Relaxed structures: amorphous Ge21Te74Se5

A learned potential made each cell by melting and quenching, and DFT then relaxed it at 0 K.

A cell of the glass, with its volume free (21 Ge, 5 Se and 74 Te atoms), relaxed in r2SCAN+rVV10:
100
Lattice="15.2172 0 0 0 15.2172 0 0 0 15.2172" pbc="T T T"
Se 0.23 8.652 0.189
Te 1.496 0.747 0.677
Ge 11.675 8.489 0.731
Te 15.116 4.902 1.065
Ge 8.114 0.823 1.258
Se 9.438 8.672 1.52
Te 8.054 11.931 1.833
Te 1.473 12.03 1.764
Te 6.934 2.994 2.113
Te 10.535 0.584 2.236
Te 4.012 5.838 2.23
Te 3.131 8.392 2.347
Te 6.539 14.178 2.289
Te 13.992 12.406 2.508
Te 13.386 8 2.632
Te 14.046 1.799 2.788
Te 10.957 4.921 2.799
Te 2.901 2.142 3.483
Te 7.379 7.37 3.714
Ge 8.778 3.725 3.848
Te 5.389 9.172 4.039
Te 11.336 7.522 4.442
Te 2.421 11.371 4.395
Ge 12.527 3.445 4.474
Te 10.547 12.289 4.53
Ge 0.572 2.473 4.577
Te 9.592 1.425 4.783
Te 14.819 5.04 4.831
Te 3.402 5.808 4.937
Te 14.63 10.589 5.027
Te 4.547 3.319 5.443
Te 13.317 14.716 5.649
Te 7.759 5.245 5.717
Te 1.98 13.866 5.724
Te 11.853 10.184 5.891
Te 6.527 12.589 5.936
Te 5.653 0.153 6.009
Ge 14.922 12.827 6.48
Te 9.255 13.38 6.672
Te 7.467 9.766 6.871
Te 0.51 1.414 6.975
Te 11.476 4.031 7.187
Ge 5.061 8.317 7.177
Ge 13.759 5.346 7.283
Te 1.351 7.922 7.46
Te 2.968 10.165 7.469
Te 8.338 2.663 7.771
Te 2.139 3.662 7.769
Te 11.766 15.188 7.912
Te 12.983 7.731 8.152
Te 5.046 12.324 8.542
Ge 5.382 14.936 8.532
Ge 10.997 6.112 8.766
Te 6.184 3.966 8.925
Te 8.602 6.978 9.018
Te 14.773 12.192 8.991
Te 0.012 4.594 9.294
Te 7.906 10.868 9.41
Te 10.675 10.286 9.627
Te 2.717 6.675 9.698
Se 3.675 0.808 9.755
Ge 12.906 13.779 9.857
Te 5.028 8.231 9.982
Te 7.436 15.174 10.141
Te 10.473 1.785 10.647
Ge 7.962 4.984 10.651
Ge 5.333 2.208 11.088
Te 3.574 13.077 11.144
Te 11.839 5.323 11.167
Te 11.148 12.468 11.265
Se 14.002 0.039 11.395
Te 3.15 3.924 11.624
Te 13.832 8.901 11.651
Ge 5.992 13.97 12.085
Ge 9.734 3.864 12.263
Te 6.337 6.081 12.396
Te 9.326 8.828 12.372
Ge 12.116 1.022 12.523
Ge 11.653 7.623 12.481
Te 0.15 3.313 12.705
Te 7.633 12.046 12.753
Te 3.5 10.87 12.912
Te 2.416 0.07 13.399
Te 0.225 12.414 13.602
Te 5.215 0.687 13.763
Te 8.356 0.992 13.886
Te 0.274 6.402 13.94
Ge 14.219 10.105 13.937
Te 12.984 2.786 14.221
Te 10.906 14.55 14.238
Te 3.803 4.133 14.318
Se 11.802 6.548 14.59
Te 7.808 5.352 14.653
Ge 8.47 7.885 14.671
Te 11.872 10.752 14.806
Ge 1.423 3.214 14.991
Ge 6.577 11.216 15.016
Te 6.04 8.711 15.063
Te 4.242 12.372 15.167
Te 13.738 13.971 15.189

A cell of the glass, with its volume free (21 Ge, 5 Se and 74 Te atoms), relaxed in r2SCAN+rVV10:
100
Lattice="15.1568 0 0 0 15.1568 0 0 0 15.1568" pbc="T T T"
Te 14.753 4.731 0.106
Ge 3.756 2.55 0.24
Ge 9.103 11.094 0.216
Te 11.67 10.564 0.293
Te 1.596 1.178 0.909
Te 5.297 6.167 1.05
Te 14.347 7.453 1.033
Te 2.693 7.242 1.074
Te 7.663 9.164 1.157
Te 8.291 13.42 1.158
Te 0.17 10.568 1.325
Te 11.683 3.928 1.477
Te 14.686 13.269 1.491
Ge 12.062 12.832 1.57
Ge 0.186 3.094 2.125
Te 3.808 14.106 2.111
Te 4.917 3.723 2.277
Te 5.955 12.169 2.603
Te 13.178 1.737 2.713
Te 9.135 3.949 2.741
Te 10.175 0.764 3.307
Te 11.438 7.206 3.339
Ge 2.248 6.412 3.505
Se 2.888 10.823 3.836
Te 7.165 0.602 3.902
Ge 0.636 10.071 3.898
Te 10.36 9.632 3.957
Te 4.303 0.745 4.129
Te 11.364 13.498 4.091
Te 1.433 3.965 4.252
Te 0.135 7.562 4.484
Ge 9.956 5.53 4.745
Te 4.467 7.163 4.697
Te 7.004 13.066 5.04
Te 14.252 11.452 5.504
Te 8.157 7.244 5.604
Ge 9.881 2.049 5.722
Te 14.246 0.231 5.796
Te 5.252 3.998 5.945
Te 11.814 4.007 5.912
Ge 12.056 10.02 5.905
Te 6.298 10.264 6.113
Ge 3.791 10.872 6.088
Te 3.332 13.345 6.856
Te 11.272 0.038 7.009
Te 0.005 2.44 6.995
Ge 3.446 7.455 7.094
Te 12.297 7.655 7.105
Ge 6.784 5.71 7.205
Se 2.301 9.516 7.364
Te 8.396 14.945 7.618
Te 5.603 1.851 7.669
Te 1.603 5.645 7.674
Te 10.736 11.436 7.684
Te 14.69 13.551 8.325
Se 8.31 4.345 8.392
Te 2.938 1.466 8.526
Te 11.538 2.825 8.767
Te 5.356 7.147 8.851
Ge 11.23 9.214 8.933
Te 14.883 7.806 9.17
Ge 3.514 12.826 9.392
Te 5.219 10.866 9.624
Te 14.915 0.731 9.832
Te 8.906 8.436 9.787
Te 7.859 13.568 9.948
Ge 9.284 5.852 9.982
Te 11.808 5.269 10.195
Ge 2.156 5.329 10.29
Te 1.098 12.051 10.383
Ge 12.303 0.893 10.646
Te 13.188 9.685 10.644
Te 3.898 15.119 10.658
Te 2.014 7.873 10.94
Te 15.058 4.202 11.027
Te 12.256 13.148 11.094
Te 4.365 4.243 11.298
Se 8.748 15.139 11.81
Se 8.183 5.249 12.006
Ge 1.02 14.342 12.006
Ge 4.838 10.432 12.17
Ge 10.157 13.453 12.721
Te 6.605 2.54 12.839
Te 5.272 7.987 12.822
Te 11.634 7.986 12.77
Te 8.666 11.204 12.766
Te 12.751 1.984 12.987
Te 2.314 10.659 12.995
Ge 10.273 4.302 13.099
Te 0.458 2.4 13.185
Te 13.934 13.182 13.321
Te 14.369 7.832 13.464
Te 5.932 12.389 13.517
Te 2.929 4.424 13.684
Te 7.925 7.566 13.995
Te 3.038 13.169 13.983
Te 5.309 0.679 14.486
Te 8.726 2.683 14.646
Te 10.625 6.375 14.915
Te 10.815 14.572 15.093

A cell of the glass, with its volume free (21 Ge, 5 Se and 74 Te atoms), relaxed in r2SCAN+rVV10:
100
Lattice="15.1652 0 0 0 15.1652 0 0 0 15.1652" pbc="T T T"
Te 8.106 4.709 0.279
Te 5.033 7.457 0.404
Se 1.73 14.884 0.383
Te 10.43 1.01 0.777
Te 11.909 7.179 0.967
Ge 13.858 10.878 1.071
Ge 3.176 1.209 1.515
Ge 14.624 7.674 1.522
Te 14.841 3.198 1.56
Te 8.876 11.917 1.608
Te 8.661 9.128 1.681
Te 13.324 13.37 1.728
Te 8.226 2.417 1.84
Te 2.62 7.495 1.946
Te 5.009 11.293 2.225
Ge 6.102 8.94 2.256
Se 4.535 14.917 2.814
Ge 1.714 2.409 3.067
Te 5.432 3.666 3.203
Te 11.229 4.274 3.215
Se 14.96 6.033 3.389
Te 13.942 9.87 3.515
Te 9.163 6.025 3.729
Te 1.482 12.16 3.75
Te 11.386 8.221 3.858
Te 2.974 4.367 4.221
Te 9.907 12.345 4.172
Ge 3.349 8.243 4.334
Ge 3.557 10.683 4.275
Ge 12.823 6.025 4.369
Ge 2.855 14.297 4.427
Te 11.989 1.232 4.468
Se 1.006 0.667 4.567
Te 5.893 7.741 4.551
Te 7.761 0.415 4.768
Te 7.269 11.499 5.195
Ge 6.177 2.443 5.453
Te 13.058 14.251 5.825
Te 2.07 7.376 6.423
Se 4.517 11.111 6.369
Te 15.128 3.791 6.47
Te 4.255 14.013 6.645
Te 4.068 1.66 6.728
Te 10.925 2.522 6.733
Te 6.839 4.688 6.718
Te 10.513 8.01 6.812
Te 14.699 8.956 6.763
Ge 9.289 0.452 6.885
Te 0.592 11.575 6.941
Te 13.184 5.776 6.952
Te 10.676 13.329 7.132
Te 11.988 10.219 7.458
Te 8.191 11.297 7.807
Te 13.814 1.895 8.232
Te 1.065 0.406 8.478
Te 2.933 4.181 8.503
Te 7.517 0.917 8.758
Te 5.628 4.473 9.169
Te 9.172 3.308 9.437
Te 3.164 8.487 9.382
Te 14.368 11.645 9.395
Te 9.657 7.399 9.644
Te 6.003 12.302 9.572
Ge 14.83 14.124 10.081
Ge 2.429 6.08 10.195
Te 12.403 15.061 10.191
Te 11.236 5.293 10.366
Te 15.022 6.31 10.652
Te 9.664 11.535 10.851
Te 4.436 1.137 10.981
Te 11.469 9.465 11.127
Te 6.554 8.259 11.277
Ge 7.174 10.843 11.409
Ge 3.763 13.648 11.388
Te 8.487 14.995 11.495
Ge 9.558 2.246 11.812
Te 3.872 8.868 12.082
Ge 0.302 11.106 12.171
Te 12.168 2.308 12.296
Te 1.066 13.764 12.319
Te 3.839 5.437 12.353
Te 0.672 2.348 12.518
Te 12.846 11.733 12.525
Ge 3.261 2.828 12.698
Te 7.7 3.854 12.84
Ge 14.124 4.788 12.833
Ge 6.307 0.78 13.144
Te 0.568 8.327 13.075
Te 11.711 6.384 13.345
Te 4.855 13.635 13.846
Te 7.839 8.417 13.936
Te 6.523 11.229 13.925
Te 9.057 14.351 14.395
Te 13.162 14.777 14.516
Te 11.554 3.845 14.62
Te 0.604 5.941 14.678
Te 12.074 9.774 14.712
Ge 0.051 1.286 14.93
Te 1.042 10.544 14.976
Te 4.478 2.785 15.061

A cell of the glass, with its volume free (21 Ge, 5 Se and 74 Te atoms), relaxed in r2SCAN+rVV10:
100
Lattice="15.1962 0 0 0 15.1962 0 0 0 15.1962" pbc="T T T"
Te 8.298 5.58 0.076
Te 11.459 9.396 0.161
Te 7.517 9.572 0.491
Ge 11.629 14.104 0.54
Te 12.384 3.595 0.593
Ge 5.218 11.176 0.562
Te 5.645 6.6 0.709
Te 2.637 7.67 0.833
Te 2.48 12.369 0.973
Te 2.924 15.105 1.067
Te 8.847 11.58 1.891
Te 14.87 4.937 2.235
Te 9.068 7.239 2.2
Te 0.568 0.706 2.364
Te 9.108 2.998 2.53
Te 14.792 9.459 2.497
Te 11.682 6.23 2.599
Te 13.525 12.052 2.777
Ge 12.052 9.808 2.929
Te 6.641 12.77 3.035
Te 11.224 14.246 3.135
Te 1.776 6.515 3.342
Te 4.232 9.445 3.412
Te 7.45 1.083 3.543
Te 2.802 11.864 3.73
Te 5.969 6.364 3.751
Te 3.934 4.318 3.933
Te 12.889 1.273 4.039
Ge 10.735 2.822 4.566
Te 1.79 2.024 4.683
Ge 6.03 10.847 4.744
Te 14.729 3.708 4.81
Te 8.274 9.556 5.093
Te 5.856 2.578 5.244
Te 11.605 5.222 5.216
Te 4.751 14.663 5.621
Te 0.713 9.49 5.936
Te 11.368 11.526 5.998
Te 0.144 13.562 6.26
Te 6.998 5.706 6.454
Te 14.046 7.614 6.612
Te 4.529 11.989 6.629
Te 9.561 2.03 6.723
Se 8.104 13.724 6.807
Ge 7.699 8.137 7.211
Te 2.193 5.257 7.367
Te 11.97 13.697 7.552
Te 4.05 8.551 7.678
Ge 0.08 11.351 7.672
Ge 6.242 14.828 7.771
Te 1.734 0.004 7.931
Te 10.345 7.681 7.85
Ge 11.229 10.18 8.233
Te 11.383 3.603 8.291
Te 14.894 2.51 8.482
Se 6.493 1.879 8.567
Ge 0.186 6.429 8.566
Ge 9.607 13.505 8.643
Te 6.272 9.548 8.906
Ge 3.929 6.339 9.041
Se 1.823 11.515 9.329
Te 6.318 5.325 9.393
Te 13.539 10.47 9.455
Te 9.293 11.114 9.71
Te 13.86 4.774 9.912
Te 5.176 13.77 9.879
Te 3.04 2.475 10.031
Ge 1.247 13.704 10.041
Te 9.517 4.407 10.331
Te 0.939 8.199 10.364
Te 9.34 0.092 10.499
Ge 5.236 1.132 10.506
Ge 10.162 6.959 10.487
Se 14.123 13.983 10.462
Ge 14.474 1.126 10.66
Te 12.5 7.656 11.286
Te 2.799 6.469 11.378
Ge 1.445 1.447 11.846
Te 12.424 1.976 11.944
Te 8.369 8.063 11.996
Te 7.097 5.633 12.246
Te 2.407 14.268 12.331
Te 6.851 2.025 12.434
Se 11.495 12.405 12.387
Te 2.361 10.605 12.553
Ge 9.552 13.735 12.614
Te 7.627 11.957 12.732
Te 12.341 5.762 13.638
Te 14.79 11.239 13.791
Te 0.991 3.002 13.868
Te 4.262 9.32 13.951
Ge 13.735 2.096 14.174
Te 5.746 13.298 14.178
Te 14.876 6.681 14.365
Te 9.644 0.195 14.615
Ge 12.257 11.918 14.597
Te 5.539 2.312 14.85
Te 3.946 4.546 14.899
Te 14.116 14.876 15.112
Ge 14.117 9.098 15.166

A cell of the glass, with its volume free (21 Ge, 5 Se and 74 Te atoms), relaxed in r2SCAN+rVV10:
100
Lattice="15.2063 0 0 0 15.2063 0 0 0 15.2063" pbc="T T T"
Te 13.135 12.975 0.177
Ge 13.224 0.341 0.549
Te 4.047 2.521 1.107
Te 7.614 7.865 1.489
Te 0.946 9.406 1.477
Te 1.915 12.198 1.649
Te 14.737 6.496 1.686
Te 5.937 11.7 1.765
Te 11.025 1.017 1.914
Ge 8.436 12.779 1.875
Te 6.727 2.455 1.995
Te 15.194 1.026 2.135
Te 3.777 6.067 2.14
Ge 14.636 12.544 2.276
Ge 12.176 3.479 2.541
Te 9.669 4.533 2.798
Te 10.632 7.286 3.135
Te 3.381 8.638 3.139
Ge 6.971 9.753 3.157
Te 11.053 10.449 3.233
Te 1.515 5.031 3.273
Te 14.214 10.226 3.442
Te 3.502 14.836 3.677
Te 14.24 14.438 4.013
Te 13.223 6.811 4.094
Se 8.704 10.785 4.42
Te 5.846 3.227 4.494
Te 7.483 14.487 4.82
Te 12.57 2.365 5.025
Te 5.659 8.524 5.081
Ge 5.362 0.724 5.151
Se 2.333 11.011 5.182
Te 1.028 7.427 5.637
Ge 8.915 1.424 5.664
Te 12.087 11.304 5.699
Ge 3.207 13.147 5.656
Te 9.474 4.684 6.315
Te 12.233 4.693 6.542
Te 1.96 3.244 6.733
Ge 3.933 9.955 6.78
Te 10.818 15.113 6.799
Te 12.265 8.703 7.149
Te 5.325 12.322 7.091
Te 4.248 4.755 7.185
Te 8.895 7.394 7.272
Te 14.89 0.51 7.439
Te 0.269 5.322 7.418
Te 14.986 9.125 7.482
Te 4.767 0.756 7.734
Te 2.117 14.34 7.714
Te 7.387 2.052 7.999
Te 8.997 13.364 8.144
Te 12.988 12.619 8.583
Te 7.33 9.665 8.668
Te 6.882 5.859 8.823
Te 12.337 2.017 9.108
Ge 5.195 7.968 9.219
Te 12.657 6.428 9.321
Te 2.177 10.973 9.36
Te 4.641 4.125 9.915
Ge 4.715 11.983 9.855
Ge 10.796 12.528 9.912
Ge 14.008 15.015 9.866
Te 10.016 6.07 9.962
Te 8.481 0.653 10.168
Te 14.37 3.678 10.221
Te 2.301 5.691 10.466
Te 1.15 1.701 10.634
Te 0.281 12.672 10.733
Te 10.874 10.097 10.813
Se 0.412 8.091 10.903
Se 4.152 14.102 10.975
Ge 8.347 9.821 11.073
Ge 2.624 9.255 11.38
Te 5.173 8.16 11.946
Te 8.2 2.866 11.97
Te 10.701 4.158 12.036
Te 7.065 11.91 11.963
Te 10.914 14.069 12.074
Ge 2.351 13.19 12.269
Te 7.999 7.783 12.681
Ge 2.686 5.372 13.059
Ge 0.676 1.535 13.178
Te 5.269 4.824 13.195
Ge 15.098 7.672 13.153
Te 13.39 5.683 13.366
Ge 9.041 12.803 13.411
Te 13.242 1.596 13.479
Te 2.693 10.908 13.457
Te 4.731 2.148 13.687
Te 13.612 9.65 13.918
Se 2.045 7.358 14.253
Te 1.794 14.68 14.345
Te 1.261 3.704 14.524
Ge 7.199 9.738 14.706
Te 9.503 1.818 14.81
Te 7.731 14.503 14.877
Te 12.033 7.51 14.988
Te 10.095 4.739 15.065
Te 9.695 10.885 15.082

A cell of the glass, with its volume free (21 Ge, 5 Se and 74 Te atoms), relaxed in r2SCAN+rVV10:
100
Lattice="15.1635 0 0 0 15.1635 0 0 0 15.1635" pbc="T T T"
Se 14.536 5.457 0.048
Te 2.567 11.505 0.069
Se 4.329 8.645 0.242
Ge 0.874 3.686 0.621
Te 10.92 6.484 0.601
Ge 9.711 12.606 0.886
Te 5.829 6.643 0.982
Ge 13.311 12.064 1.147
Se 7.971 0.59 1.265
Te 0.034 10.225 1.3
Te 11.198 10.684 1.778
Te 7.426 11.771 1.828
Te 4.193 14.512 1.758
Te 7.653 4.224 1.946
Te 10.261 14.898 2.049
Te 4.156 2.164 2.164
Te 12.255 2.959 2.342
Ge 13.939 5.055 2.339
Ge 6.671 14.17 2.503
Te 0.582 0.009 2.613
Ge 9.65 5.745 2.76
Se 0.82 3.876 3.011
Te 2.381 7.44 3.106
Te 13.461 13.686 3.195
Ge 6.52 7.619 3.325
Te 13.221 7.302 3.529
Ge 3.441 5.031 3.61
Te 9.059 8.075 3.767
Ge 10.888 4.123 4.258
Te 5.145 9.648 4.252
Ge 6.953 3.708 4.433
Te 2.376 13.899 4.683
Te 4.935 1.982 4.848
Ge 0.398 7.618 4.769
Te 12.754 10.388 4.955
Te 7.039 14.586 5.074
Te 5.744 5.938 5.202
Te 9.106 2.592 5.417
Te 13.974 1.969 5.519
Te 9.362 13.07 5.49
Te 11.71 0.021 5.731
Te 0.274 10.057 5.8
Te 2.58 4.071 6.013
Te 7.24 10.243 5.968
Te 12.702 4.427 6.19
Te 0.407 13.692 6.628
Te 0.927 6.172 6.892
Te 8.917 6.343 7.268
Te 11.401 10.006 7.364
Te 2.827 8.758 7.468
Te 11.659 7.189 7.616
Te 4.077 11.376 7.583
Te 0.041 1.48 8.119
Te 7.23 8.414 8.058
Te 8.192 13.179 8.213
Te 4.593 0.247 8.391
Te 12.273 15.116 8.606
Te 7.013 1.397 8.773
Te 6.516 4.21 8.794
Te 2.047 12.826 8.806
Ge 0.704 9.86 8.928
Te 3.878 4.815 9.121
Te 10.416 3.253 9.418
Te 14.705 3.959 9.354
Te 10.7 12.932 9.38
Te 14.298 7.71 9.622
Ge 10.242 6.038 10.06
Te 10.149 9.298 10.355
Te 13.722 11.807 10.5
Ge 12.647 3.258 10.791
Ge 12.708 9.4 10.91
Te 7.317 12.856 11.113
Te 3.717 14.812 11.061
Te 0.479 0.315 11.176
Ge 4.724 11.86 11.206
Te 5.535 8.974 11.325
Te 2.245 9.86 11.432
Te 12.91 0.665 11.536
Te 3.78 5.761 11.749
Te 9.107 1.713 11.751
Ge 8.229 8.294 12.019
Te 12.49 5.543 12.142
Te 8.318 5.562 12.305
Ge 0.316 11.439 12.418
Te 5.065 1.478 12.607
Te 2.343 3.509 12.61
Te 1.242 7.78 13.079
Te 7.296 14.863 13.139
Te 12.302 8.995 13.471
Te 10.291 12.718 13.49
Te 1.329 13.567 13.554
Ge 10.439 4.911 13.702
Ge 5.828 9.684 13.867
Te 5.064 12.208 13.928
Ge 14.759 9.611 13.959
Te 10.558 2.323 14.074
Te 12.83 13.554 14.163
Te 8.333 9.363 14.45
Se 3.083 4.177 14.983
Te 0.001 1.408 15.084
